Relaxed surfaces of LiRh2Si2 (P4/mbm)

Miller indices refer to the conventional cell with roughly a = 7.0 Å, c = 2.7 Å. A slab's termination, or an adsorbate's site, needn't be the most stable one. Unless it was free, the lattice is the bulk crystal's, which may come from another functional.

A (211) slab with Li4 beyond the crystal's formula (Li24Rh40Si40), relaxed in PBEsol:
104
Lattice="8.8538 0 0 3.3678 14.5864 0 0 0 26.6624" pbc="T T F"
Li 9.38 12.021 7.576
Li 3.37 1.223 8.213
Li 5.059 8.561 8.221
Li 9.281 5.132 8.84
Si 6.881 0.394 8.988
Si 5.661 4.094 8.993
Rh 2.14 7.63 9.049
Si 8.562 7.739 9.03
Si 7.277 11.361 8.991
Rh 0.463 0.31 9.075
Si 1.214 2.561 9.194
Si 2.863 9.888 9.161
Rh 3.209 3.935 9.338
Si 4.085 6.223 9.331
Rh 6.548 6.374 9.425
Rh 4.861 11.225 9.366
Li 11.28 12.541 9.433
Si 5.764 13.505 9.36
Rh 8.241 13.643 9.403
Rh 9.312 10.011 9.547
Rh 7.639 2.667 9.567
Li 5.031 1.89 10.263
Li 6.704 9.189 10.3
Rh 2.347 1.052 10.943
Si 7.458 4.681 10.887
Rh 4.03 8.358 10.925
Si 9.126 11.979 10.914
Si 8.657 1.121 11.136
Li 2.187 5.823 11.109
Si 10.352 8.416 11.121
Rh 5.004 4.785 11.275
Rh 6.693 12.086 11.277
Rh 8.375 6.983 11.401
Li 4.075 13.215 11.364
Rh 10.053 14.276 11.403
Si 3.118 3.292 11.484
Rh 9.496 3.414 11.508
Si 4.803 10.591 11.509
Rh 11.178 10.707 11.52
Si 5.903 7.001 11.585
Si 7.598 14.302 11.587
Li 6.716 2.543 12.297
Li 8.408 9.83 12.305
Si 9.203 5.344 12.992
Rh 5.689 8.936 13.043
Si 10.876 12.641 12.997
Si 1.488 1.736 13.114
Rh 3.998 1.651 13.056
Si 3.181 9.031 13.114
Rh 6.781 5.361 13.23
Li 3.903 6.476 13.232
Rh 8.453 12.658 13.245
Rh 8.374 0.339 13.432
Rh 10.07 7.628 13.417
Li 5.766 13.81 13.43
Si 4.813 3.964 13.548
Si 6.489 11.255 13.548
Rh 2.303 4.049 13.606
Rh 3.98 11.35 13.619
Si 5.952 0.356 13.671
Si 7.647 7.645 13.665
Li 8.439 3.157 14.366
Li 10.115 10.456 14.357
Si 2.071 5.985 15.075
Rh 7.345 9.579 15.143
Si 3.766 13.286 15.078
Rh 5.659 2.285 15.154
Si 3.183 2.407 15.178
Si 4.866 9.695 15.154
Rh 8.469 6.01 15.259
Li 5.594 7.071 15.299
Rh 10.147 13.304 15.262
Rh 1.297 0.915 15.387
Rh 2.976 8.2 15.386
Si 6.498 4.579 15.527
Si 8.171 11.87 15.541
Li 7.482 14.463 15.553
Rh 3.954 4.648 15.72
Si 9.397 8.307 15.749
Rh 5.639 11.929 15.737
Si 7.697 1.018 15.776
Li 1.27 3.81 16.399
Li 2.965 11.097 16.363
Rh 7.516 3.033 17.095
Rh 9.211 10.275 17.115
Li 7.243 7.745 17.229
Rh 11.975 13.912 17.238
Rh 3.093 1.765 17.324
Rh 10.282 6.644 17.259
Si 3.905 6.781 17.303
Rh 4.808 9.062 17.297
Si 5.584 14.063 17.331
Si 5.087 3.139 17.468
Si 6.806 10.398 17.501
Rh 5.838 5.39 17.587
Si 9.961 12.547 17.632
Rh 7.529 12.656 17.614
Si 0.64 1.606 17.67
Si 8.274 5.306 17.674
Si 2.392 8.925 17.671
Li 5.874 0.568 17.822
Li 2.932 4.477 18.45
Li 4.61 11.725 18.441
Li 9.143 8.266 19.086

A (211) slab with Li3Si4 beyond the crystal's formula (Li22Rh38Si42), relaxed in PBEsol:
102
Lattice="8.8538 0 0 3.3678 14.5864 0 0 0 24.6087" pbc="T T F"
Li 8.739 0.014 7.108
Li 1.731 7.265 7.159
Li 5.898 3.926 7.79
Li 7.662 11.18 7.85
Si 9.498 13.656 7.766
Si 2.245 2.882 7.885
Si 4.015 10.054 7.937
Rh 7.639 6.354 8.043
Si 5.203 6.485 7.992
Si 6.669 1.409 8.129
Si 8.41 8.595 8.139
Si 6.961 13.83 8.121
Rh 8.687 2.686 8.316
Si 9.585 4.962 8.316
Rh 10.42 9.943 8.324
Si 11.415 12.189 8.315
Rh 3.205 5.104 8.386
Rh 4.975 12.342 8.385
Rh 5.987 8.721 8.544
Rh 4.236 1.606 8.59
Li 1.62 0.657 9.183
Li 3.348 7.902 9.255
Si 4.132 3.507 9.948
Rh 9.527 7.094 9.904
Si 5.818 10.709 9.903
Rh 11.01 14.331 9.865
Li 7.718 4.578 10.131
Si 7.004 7.165 10.111
Li 9.43 11.91 10.148
Si 8.566 14.492 10.073
Rh 1.673 3.477 10.223
Rh 3.376 10.764 10.235
Rh 5 5.766 10.381
Rh 6.662 13.009 10.428
Si 8.592 2.014 10.463
Rh 6.153 2.141 10.522
Si 2.522 5.724 10.539
Si 10.317 9.325 10.478
Rh 7.859 9.47 10.459
Si 4.167 13.025 10.489
Li 3.325 1.297 11.283
Li 5.053 8.578 11.27
Si 5.826 4.077 11.946
Rh 0.602 0.348 11.969
Rh 2.32 7.665 12.017
Si 7.498 11.354 11.973
Si 6.987 0.479 12.116
Si 8.662 7.771 12.08
Rh 3.374 4.123 12.221
Rh 5.062 11.42 12.226
Li 9.463 5.228 12.29
Li 11.178 12.525 12.319
Rh 6.725 6.333 12.383
Rh 8.413 13.63 12.388
Si 1.433 2.687 12.493
Si 3.125 9.982 12.529
Rh 7.817 2.819 12.64
Si 4.289 6.399 12.635
Rh 9.467 10.088 12.592
Si 5.961 13.676 12.663
Li 5.094 1.87 13.326
Li 6.734 9.175 13.338
Rh 2.266 1.025 14.087
Si 8.682 1.153 14.146
Si 7.62 4.728 14.12
Rh 3.928 8.283 14.149
Si 10.324 8.428 14.131
Si 9.265 12.029 14.069
Rh 5.125 4.744 14.18
Rh 6.787 11.987 14.228
Rh 8.411 6.989 14.374
Rh 10.114 14.276 14.386
Si 3.222 3.261 14.536
Li 2.357 5.843 14.461
Si 4.783 10.588 14.497
Li 4.069 13.175 14.478
Rh 9.631 3.422 14.744
Si 5.969 7.044 14.706
Rh 11.114 10.659 14.705
Si 7.655 14.246 14.66
Li 6.8 2.51 15.426
Li 8.439 9.851 15.354
Rh 4.184 1.561 16.019
Rh 5.801 9.032 16.065
Rh 6.813 5.411 16.224
Rh 8.582 12.649 16.222
Rh 8.586 0.48 16.292
Si 9.226 5.564 16.293
Rh 10.221 7.81 16.285
Si 11.057 12.791 16.292
Si 1.751 1.758 16.479
Si 4.826 3.923 16.488
Si 3.377 9.158 16.469
Si 6.584 11.268 16.617
Rh 4.149 11.399 16.565
Si 6.175 0.285 16.723
Si 7.772 7.699 16.671
Si 2.29 4.097 16.843
Li 4.125 6.573 16.759
Li 5.889 13.827 16.819
Li 8.534 3.153 17.501
Li 10.057 10.488 17.45

A (211) slab with Li beyond the crystal's formula (Li11Rh20Si20), relaxed in PBEsol:
51
Lattice="7.4851 0 0 -1.9918 8.6268 0 0 0 24.6087" pbc="T T F"
Li 0.02 0.013 7.162
Li 2.382 4.905 7.836
Si 4.208 1.594 7.978
Si 0.015 3.602 8.003
Rh -0.41 5.996 8.041
Si 4.717 6.233 8.165
Rh 2.926 7.867 8.315
Si 0.507 8.211 8.305
Rh 1.789 1.943 8.407
Rh 5.135 3.841 8.548
Li 6.492 1.465 9.256
Si 3.232 3.209 9.872
Rh -1.55 7.682 9.906
Si -1.049 5.193 10.106
Li 1.295 6.485 10.137
Rh 3.684 0.79 10.259
Rh 0.8 3.6 10.377
Rh 4.008 5.486 10.489
Si 3.581 7.923 10.456
Si 1.32 1.191 10.57
Li 5.489 2.98 11.267
Rh 6.972 0.519 12.028
Si 2.197 4.77 11.982
Si 5.454 6.686 12.081
Rh 2.735 2.406 12.206
Li 0.257 8.059 12.304
Rh -0.23 5.085 12.402
Si 4.537 0.805 12.527
Si 0.308 2.721 12.627
Rh 3.018 6.972 12.58
Li 4.501 4.511 13.342
Si 1.186 6.3 14.038
Rh 5.983 2.006 14.12
Rh 1.706 3.891 14.231
Si 4.418 8.195 14.153
Rh -1.178 6.701 14.349
Li 1.21 1.006 14.471
Si 3.554 2.298 14.502
Si -0.726 4.282 14.736
Rh 2.063 8.437 14.703
Li 3.499 6.026 15.353
Rh 4.856 3.651 16.061
Rh 0.716 5.548 16.202
Si 0.006 7.907 16.303
Rh 5.073 8.251 16.294
Si 5.273 1.258 16.444
Rh 2.916 1.495 16.568
Si 2.49 3.89 16.605
Si 5.783 5.897 16.63
Li 0.124 2.586 16.773
Li 2.486 7.479 17.447

A (211) slab with Li9Si6 beyond the crystal's formula (Li17Rh16Si22), relaxed in PBEsol:
55
Lattice="7.4851 0 0 -1.9918 8.6268 0 0 0 24.8622" pbc="T T F"
Li 3.665 1.071 6.908
Li 0.91 3.628 7.179
Si -1.072 5.319 7.247
Li 3.895 5.279 7.31
Li 1.247 6.681 7.42
Si 3.643 7.923 7.508
Si 1.412 1.04 7.837
Li 5.645 2.876 8.267
Si 5.501 6.656 8.955
Rh 7.026 0.403 9.149
Si 2.239 4.737 9.158
Si 4.584 0.705 9.342
Rh 2.89 2.417 9.308
Rh -0.146 4.977 9.502
Li 0.305 7.967 9.502
Si 0.423 2.635 9.561
Rh 3.163 6.888 9.719
Li 4.586 4.485 10.345
Rh 5.939 2.038 11.087
Si 1.212 6.234 11.139
Rh 1.664 3.837 11.349
Si 4.418 8.248 11.323
Li 1.272 0.95 11.39
Rh -1.272 6.634 11.414
Si 3.569 2.294 11.567
Rh 2.002 8.498 11.645
Si -0.695 4.237 11.764
Li 3.501 5.993 12.431
Si 0.213 7.749 13.098
Rh 5.001 3.489 13.218
Si 5.426 1.066 13.295
Rh 0.79 5.352 13.449
Li 0.237 2.409 13.473
Si 2.585 3.738 13.539
Rh 5.339 8.149 13.514
Si 5.791 5.752 13.723
Rh 3.055 1.321 13.775
Li 2.417 7.501 14.517
Rh 3.84 5.098 15.144
Si 1.086 0.724 15.301
Li -0.787 4.019 15.36
Rh -0.336 7.009 15.36
Si 4.411 2.654 15.52
Rh 6.105 0.942 15.554
Rh 1.969 2.957 15.713
Si 4.764 7.249 15.704
Si 1.502 5.33 15.907
Li 3.35 0.484 16.595
Si 0.097 2.319 17.026
Si 3.36 4.063 17.354
Li 5.756 5.305 17.442
Si 0.59 6.667 17.615
Li 3.108 6.707 17.552
Li -1.392 8.358 17.684
Li 5.33 2.288 17.954

A (211) slab with Li5Rh2 beyond the crystal's formula (Li24Rh40Si38), relaxed in PBEsol:
102
Lattice="8.8538 0 0 3.3678 14.5864 0 0 0 24.6087" pbc="T T F"
Li 12.174 14.565 7.134
Li 10.376 7.239 7.21
Li 3.899 10.152 7.548
Li 5.903 3.883 7.844
Li 7.555 11.191 7.932
Si 2.271 2.846 7.995
Si 5.123 6.499 7.973
Si 6.81 13.815 8.001
Rh 7.568 6.305 8.087
Rh 9.239 13.622 8.073
Si 6.68 1.274 8.17
Si 8.311 8.589 8.221
Rh 8.666 2.68 8.315
Si 9.542 4.952 8.322
Rh 10.099 10.123 8.341
Si 11.238 12.259 8.279
Rh 3.149 5.126 8.414
Rh 4.797 12.575 8.436
Rh 4.261 1.443 8.552
Rh 6.001 8.614 8.668
Li 1.62 0.644 9.24
Li 3.306 7.99 9.261
Si 5.626 10.699 9.732
Si 4.07 3.43 9.867
Rh 9.483 7.06 9.924
Rh 11.212 14.344 9.902
Si 8.651 14.456 10.124
Li 7.711 4.555 10.162
Si 7.021 7.132 10.19
Rh 3.249 10.851 10.199
Li 9.405 11.907 10.198
Rh 1.601 3.541 10.269
Si 8.584 2.01 10.447
Rh 5.038 5.69 10.366
Si 10.231 9.326 10.416
Rh 6.744 12.935 10.363
Rh 6.117 2.163 10.497
Si 2.552 5.752 10.58
Rh 7.765 9.482 10.591
Si 4.268 13.031 10.618
Li 3.325 1.269 11.256
Li 5.039 8.577 11.262
Rh 0.617 0.394 12.027
Si 5.85 4.097 12.019
Rh 2.266 7.685 12.012
Si 7.55 11.383 12.035
Si 6.975 0.461 12.071
Si 8.652 7.784 12.145
Rh 5.121 11.338 12.149
Rh 3.428 4.065 12.187
Li 9.458 5.253 12.306
Li 11.183 12.5 12.302
Rh 8.359 13.688 12.422
Si 1.445 2.705 12.537
Rh 6.666 6.415 12.46
Si 3.135 9.969 12.464
Rh 7.803 2.772 12.582
Si 4.238 6.37 12.574
Rh 9.521 10.068 12.597
Si 5.937 13.656 12.59
Li 6.749 9.176 13.347
Li 5.095 1.897 13.352
Si 7.519 4.722 13.99
Rh 4.022 8.271 14.017
Si 9.235 12.001 14.029
Rh 2.302 1.004 14.112
Si 8.689 1.157 14.161
Rh 5.043 4.818 14.245
Si 10.41 8.427 14.193
Rh 6.749 12.063 14.243
Rh 10.186 14.212 14.34
Li 2.382 5.846 14.411
Rh 8.539 6.902 14.409
Si 4.766 10.621 14.418
Li 4.076 13.198 14.447
Si 3.137 3.297 14.485
Rh 9.429 3.409 14.706
Rh 11.158 10.693 14.684
Si 7.717 14.323 14.742
Si 6.161 7.054 14.877
Li 8.481 9.763 15.347
Li 6.799 2.523 15.369
Rh 5.786 9.139 15.94
Rh 4.159 1.724 16.057
Rh 6.991 5.178 16.172
Rh 8.638 12.627 16.195
Rh 8.607 0.487 16.293
Si 9.403 5.494 16.33
Rh 10.542 7.63 16.268
Si 11.099 12.801 16.287
Si 1.739 1.892 16.438
Si 3.476 9.164 16.388
Rh 2.548 4.131 16.536
Rh 4.219 11.448 16.522
Si 6.148 0.32 16.614
Si 4.977 3.937 16.607
Si 6.664 11.254 16.636
Li 4.233 6.562 16.677
Li 5.884 13.87 16.764
Li 7.888 7.601 17.061
Li 10.265 10.514 17.399
Li 8.467 3.188 17.475

A (211) slab with Li4Rh2 beyond the crystal's formula (Li13Rh20Si18), relaxed in PBEsol:
51
Lattice="7.4851 0 0 -1.9918 8.6268 0 0 0 24.6087" pbc="T T F"
Li -1.892 8.431 7.183
Li 4.207 1.493 7.551
Li 2.373 4.819 7.924
Si -0.036 3.467 7.983
Rh -0.329 5.901 8.12
Si 4.756 6.15 8.219
Rh 2.845 7.534 8.345
Si 0.513 8.163 8.298
Rh 1.634 1.812 8.441
Rh 5.21 3.895 8.679
Li 6.449 1.389 9.249
Si 3.268 3.058 9.724
Rh -1.501 7.662 9.916
Rh 3.68 0.712 10.201
Si -1.056 5.221 10.208
Li 1.277 6.484 10.222
Rh 0.851 3.679 10.356
Si 3.602 7.852 10.413
Si 1.312 1.217 10.621
Rh 3.97 5.417 10.608
Li 5.482 2.96 11.255
Rh 6.968 0.472 12.004
Rh 2.777 2.446 12.13
Si 2.168 4.792 12.066
Si 5.451 6.684 12.132
Li 0.257 8.059 12.304
Si 4.54 0.807 12.476
Si 0.338 2.7 12.542
Rh -0.271 5.045 12.479
Rh 3.022 7.019 12.604
Li 4.509 4.531 13.353
Rh 6.02 2.074 14
Si 1.193 6.275 13.988
Si 4.397 8.266 14.196
Rh 1.655 3.812 14.253
Li 1.229 1.008 14.386
Si 3.562 2.271 14.401
Rh -1.174 6.779 14.407
Rh 2.015 8.456 14.692
Si -0.762 4.433 14.885
Li 3.542 6.102 15.36
Rh 4.78 3.597 15.93
Rh 0.872 5.679 16.168
Si 0.001 7.955 16.31
Rh 5.154 8.584 16.263
Si 5.235 1.341 16.389
Rh 2.835 1.591 16.489
Si 2.542 4.024 16.626
Li 0.132 2.672 16.684
Li 5.784 5.998 17.058
Li 2.406 7.688 17.426
